Relaxed surfaces of InAl2Sb3 (C222)

Miller indices refer to the conventional cell with roughly a = 6.3 Å, b = 18.8 Å, c = 12.5 Å. A slab's termination, or an adsorbate's site, needn't be the most stable one. Unless it was free, the lattice is the bulk crystal's, which may come from another functional.

A (032) slab (40 Al, 20 In and 60 Sb atoms), relaxed in r2SCAN+rVV10:
120
Lattice="6.2808 0 0 0 53.2112 0 0 0 23.4626" pbc="T T F"
Sb 0.105 35.546 6.784
Sb 6.139 4.576 6.907
Sb 0.025 17.601 6.856
Sb 0.006 22.409 6.876
Sb 0.176 0.208 7.036
Sb 0.189 30.917 7.098
Sb 0.122 40.196 7.053
Sb 0.014 44.476 7.138
Sb 0.174 48.75 7.065
Sb 0.083 8.987 7.153
Sb 0.157 13.303 7.174
Sb 0.116 26.688 7.182
In 5.046 19.998 7.632
In 5.074 33.259 7.721
In 5.049 37.833 7.695
Al 5.05 2.327 7.784
Al 5.027 6.799 7.831
Al 5.087 15.475 7.843
In 5.089 51.089 7.772
Al 5.093 11.16 7.945
Al 5.05 24.522 7.864
Al 5.028 42.286 7.913
Al 5.064 46.67 7.909
Al 5.082 28.842 7.956
In 1.385 4.511 9.303
In 1.361 35.548 9.345
Al 1.413 0.036 9.41
Sb 2.988 2.194 9.407
Sb 2.948 6.85 9.432
In 1.372 17.675 9.362
Sb 2.933 20.015 9.446
In 1.348 22.344 9.386
Al 1.379 40.042 9.415
Sb 2.879 42.264 9.44
Al 1.404 44.506 9.43
Al 1.417 48.85 9.443
Al 1.41 9.031 9.484
Al 1.445 13.326 9.53
Al 1.415 26.725 9.532
Al 1.415 31.068 9.48
Sb 2.96 37.87 9.546
Sb 2.994 46.68 9.547
Sb 3.03 11.163 9.59
Sb 3.09 15.447 9.563
Sb 3.043 24.587 9.574
Sb 2.996 28.906 9.587
Sb 2.986 33.243 9.572
Sb 2.95 51.054 9.567
In 4.583 2.245 11.732
Sb 6.216 4.517 11.731
In 4.583 6.789 11.73
In 4.555 20.007 11.747
Sb 6.1 26.711 11.734
Al 4.587 28.938 11.745
Sb 6.184 31.123 11.731
Al 4.587 33.307 11.718
Sb 6.1 35.534 11.729
Al 4.56 37.744 11.689
Sb 6.153 39.904 11.651
In 4.555 42.238 11.715
Sb 6.189 44.548 11.674
Al 4.606 46.703 11.696
Sb 6.198 48.873 11.689
Al 4.605 51.053 11.692
Sb 6.256 53.178 11.691
Sb 6.256 9.067 11.772
Al 4.605 11.192 11.771
Sb 6.198 13.372 11.774
Al 4.606 15.542 11.767
Sb 6.189 17.697 11.788
Sb 6.153 22.342 11.811
Al 4.56 24.501 11.774
Sb 2.95 11.191 13.896
Sb 2.994 15.565 13.916
Sb 2.96 24.376 13.917
Sb 2.986 29.002 13.89
Sb 2.996 33.34 13.875
Al 1.415 35.52 13.93
Sb 3.043 37.658 13.889
Sb 3.09 46.798 13.899
Al 1.445 48.919 13.933
Sb 3.03 51.082 13.872
Al 1.41 0.003 13.979
Sb 2.948 2.184 14.03
Al 1.417 13.395 14.019
Al 1.404 17.739 14.032
Sb 2.879 19.981 14.022
Al 1.379 22.204 14.048
Al 1.415 31.177 13.982
Sb 2.933 42.23 14.017
Sb 2.988 6.841 14.055
Al 1.413 8.998 14.052
In 1.361 26.697 14.118
In 1.348 39.901 14.077
In 1.372 44.571 14.101
In 1.385 4.523 14.159
Al 5.028 19.959 15.55
Al 5.082 33.404 15.507
Al 5.093 51.085 15.518
Al 5.027 2.235 15.631
Al 5.064 15.575 15.553
Al 5.05 37.724 15.598
Al 5.087 46.77 15.619
Al 5.05 6.707 15.679
In 5.089 11.156 15.69
In 5.074 28.986 15.741
In 5.049 24.412 15.768
In 5.046 42.247 15.83
Sb 0.083 0.047 16.309
Sb 0.014 17.77 16.325
Sb 0.116 35.557 16.281
Sb 0.157 48.942 16.288
Sb 0.176 8.826 16.427
Sb 0.174 13.495 16.397
Sb 0.122 22.05 16.41
Sb 0.189 31.328 16.364
Sb 6.139 4.458 16.555
Sb 0.006 39.836 16.587
Sb 0.025 44.644 16.607
Sb 0.105 26.699 16.678

A (130) slab (24 Al, 12 In and 36 Sb atoms), relaxed in r2SCAN+rVV10 with the first 24 atoms held:
72
Lattice="12.5186 0 0 0 13.3256 0 0 0 25.6448" pbc="T T F"
Sb 0 0.098 11.612
Al 4.743 2.218 11.713
Al 10.902 2.218 11.713
Sb 6.259 4.443 11.709
In 10.892 6.619 11.748
Al 4.756 6.657 11.717
Sb 0 8.881 11.713
Sb 6.259 8.881 11.713
Al 4.756 11.105 11.709
In 10.892 11.143 11.678
Sb 6.259 13.319 11.717
Sb 0 4.338 11.814
Sb 9.274 2.21 13.835
In 1.627 0.031 13.893
Al 7.763 0.001 13.931
Sb 3.244 2.317 13.941
Al 1.616 4.438 13.934
Al 7.776 4.438 13.934
Sb 3.244 6.56 13.927
Al 7.763 8.876 13.937
Sb 3.288 11.101 13.934
Sb 9.231 11.101 13.934
Sb 9.274 6.666 14.033
In 1.627 8.846 13.975
Sb 0.246 4.441 6.848
Sb 0.12 9.006 6.869
Sb 6.47 0.008 7.081
Sb 6.427 4.412 7.086
Sb 6.387 8.891 7.085
Sb 0.268 13.194 7.07
In 11.322 6.681 7.681
In 11.39 2.191 7.752
Al 11.368 11.102 7.823
Al 5.185 2.193 7.855
Al 5.194 6.642 7.855
Al 5.187 11.138 7.868
In 1.528 8.921 9.335
Al 7.745 0.018 9.447
In 1.499 4.397 9.4
Al 7.716 4.421 9.44
Al 7.708 8.882 9.422
Sb 9.24 11.102 9.389
Al 1.55 13.321 9.415
Sb 3.166 2.127 9.546
Sb 9.199 6.65 9.49
Sb 3.187 6.652 9.549
Sb 9.276 2.234 9.584
Sb 3.166 11.197 9.563
Sb 12.465 4.528 16.041
Sb 6.207 0.009 16.107
Sb 6.239 4.433 16.118
Sb 6.216 8.872 16.096
Sb 12.446 0.003 16.153
Al 4.696 2.237 16.217
In 10.787 2.265 16.235
Al 4.705 6.649 16.195
Al 10.845 6.653 16.238
Al 4.708 11.091 16.214
Sb 12.455 8.793 16.257
In 10.788 11.071 16.314
Al 8.241 4.436 17.841
In 2.071 4.48 17.849
Al 2.084 8.852 17.779
Al 8.215 8.867 17.832
Al 8.17 0.005 17.882
In 2.092 13.305 17.883
Sb 3.532 2.24 18.633
Sb 9.521 6.655 18.575
Sb 3.477 6.77 18.573
Sb 3.437 10.968 18.567
Sb 9.402 2.218 18.725
Sb 9.331 11.098 18.764

A (102) slab (40 Al, 20 In and 60 Sb atoms), relaxed in r2SCAN+rVV10:
120
Lattice="17.7344 0 0 0 18.8481 0 0 0 23.4754" pbc="T T F"
Sb 6.603 9.316 6.816
Sb 6.632 3.221 6.909
Sb 2.123 3.279 6.889
Sb 1.998 9.436 6.902
Sb 6.645 15.43 7.006
Sb 15.422 3.08 7.126
Sb 11.183 9.225 7.124
Sb 11.222 15.498 7.12
Sb 1.98 15.574 7.075
Sb 11.055 3.022 7.151
Sb 15.456 9.35 7.205
Sb 15.428 15.644 7.184
Al 4.387 4.405 7.734
In 4.35 10.73 7.692
In 4.359 16.86 7.747
Al 8.856 4.349 7.831
Al 17.629 4.393 7.836
In 8.867 10.648 7.769
In 8.898 16.869 7.801
Al 13.228 4.34 7.926
Al 17.627 10.685 7.882
Al 17.608 16.92 7.909
Al 13.269 10.601 7.959
Al 13.273 16.921 7.955
In 6.661 8.006 9.341
Sb 17.576 0.206 9.436
In 6.67 1.827 9.391
In 2.123 1.858 9.358
In 2.109 8.004 9.352
Sb 17.645 12.802 9.442
Al 2.126 14.31 9.43
Al 6.654 14.299 9.438
Sb 4.387 0.196 9.46
Al 11.066 1.724 9.499
Al 15.398 1.755 9.46
Sb 4.391 6.342 9.51
Sb 8.938 6.353 9.539
Al 11.076 7.979 9.494
Al 15.396 7.982 9.505
Sb 4.39 12.863 9.493
Al 11.059 14.27 9.501
Al 15.403 14.282 9.492
Sb 8.917 0.142 9.605
Sb 13.241 0.156 9.579
Sb 13.231 6.406 9.582
Sb 17.549 6.392 9.558
Sb 8.838 12.743 9.62
Sb 13.23 12.686 9.574
Sb 11.031 3.229 11.738
Sb 15.452 3.311 11.674
Sb 2.164 3.406 11.738
Al 8.84 4.817 11.735
Al 13.221 4.817 11.74
Al 4.411 4.865 11.735
Al 17.651 4.865 11.741
Sb 2.164 9.515 11.738
Sb 6.713 9.504 11.746
Sb 11.031 9.498 11.738
Sb 15.349 9.504 11.73
Al 8.862 11.095 11.74
Al 13.199 11.095 11.736
In 4.433 11.161 11.741
In 17.628 11.161 11.734
Sb 2.164 15.692 11.738
Sb 6.719 15.749 11.709
Sb 11.031 15.8 11.738
In 4.418 17.395 11.745
Al 8.853 17.383 11.745
Al 13.208 17.383 11.731
In 17.643 17.395 11.73
Sb 6.61 3.311 11.802
Sb 15.342 15.749 11.766
Sb 13.144 0.142 13.87
Sb 8.82 0.156 13.896
Sb 4.513 6.392 13.917
Sb 8.83 6.406 13.894
Sb 13.124 6.353 13.936
Sb 8.831 12.686 13.901
Sb 13.223 12.743 13.855
Sb 4.486 0.206 14.039
Sb 17.675 0.196 14.015
Al 10.995 1.724 13.977
Al 6.664 1.755 14.015
Sb 17.67 6.342 13.965
Al 6.666 7.982 13.971
Al 10.985 7.979 13.982
Sb 4.416 12.802 14.033
Sb 17.671 12.863 13.983
Al 2.201 14.31 14.046
Al 6.659 14.282 13.983
Al 11.003 14.27 13.975
Al 15.408 14.299 14.037
In 15.392 1.827 14.084
In 2.205 1.858 14.118
In 2.218 8.004 14.123
In 15.401 8.006 14.135
Al 8.833 4.34 15.549
Al 8.792 10.601 15.517
Al 8.788 16.921 15.52
Al 13.206 4.349 15.644
Al 4.433 4.393 15.64
Al 4.435 10.685 15.594
Al 4.454 16.92 15.567
Al 17.674 4.405 15.741
In 13.195 10.648 15.706
In 13.163 16.869 15.675
In 17.703 16.86 15.728
In 17.712 10.73 15.783
Sb 11.006 3.022 16.324
Sb 6.639 3.08 16.35
Sb 6.606 9.35 16.271
Sb 6.634 15.644 16.291
Sb 10.879 9.225 16.351
Sb 10.84 15.498 16.355
Sb 2.347 15.574 16.4
Sb 15.416 15.43 16.469
Sb 15.429 3.221 16.566
Sb 2.204 3.279 16.586
Sb 2.33 9.436 16.574
Sb 15.459 9.316 16.659

A (021) slab (16 Al, 8 In and 24 Sb atoms), relaxed in r2SCAN+rVV10 with the first 20 atoms held:
48
Lattice="6.2808 0 0 3.1404 15.6693 0 0 0 29.1068" pbc="T T F"
Sb 3.14 9.361 11.465
In 7.855 11.659 11.812
Sb 3.14 13.963 12.111
Al 4.71 0.414 12.487
Sb 6.281 2.553 12.829
Al 4.711 4.713 13.176
Sb 6.356 6.816 13.478
In 4.706 9.059 13.769
Sb 6.281 11.336 14.089
In 4.706 13.613 14.408
Sb 3.215 0.187 14.699
Al 1.57 2.29 15.001
Sb 3.14 4.449 15.348
Al 1.569 6.589 15.69
Sb 3.14 8.709 16.066
In 7.855 11.013 16.365
Sb 3.14 13.311 16.712
Al 7.851 15.461 16.881
Sb 6.206 1.998 17.105
Al 4.711 4.186 17.498
Sb 2.422 9.479 7.442
Sb 3.141 14.272 7.617
Sb 6.646 2.918 8.178
Al 8.089 11.997 8.204
Al 5.14 0.754 8.687
Sb 6.559 7.904 8.991
In 5.307 5.224 9.052
Al 4.493 9.661 9.235
Sb 5.921 11.93 9.649
Al 4.587 14.222 9.891
Sb 3.084 0.668 10.342
Al 1.556 2.877 10.61
Sb 3.149 5.083 10.959
Al 1.562 7.26 11.293
Sb 6.236 6.348 17.776
Al 4.553 8.391 18.344
Sb 6.094 10.627 18.579
Al 4.661 12.872 18.907
Sb 6.269 15.033 18.974
In 1.629 1.693 19.436
Sb 3.3 3.983 19.72
Al 1.519 5.995 19.933
Al 8.246 10.452 20.131
Sb 3.098 8.097 20.603
In 8.371 14.998 20.845
In 5.922 4.121 21.033
Sb 3.339 12.479 21.194
Sb 0.349 1.487 21.959
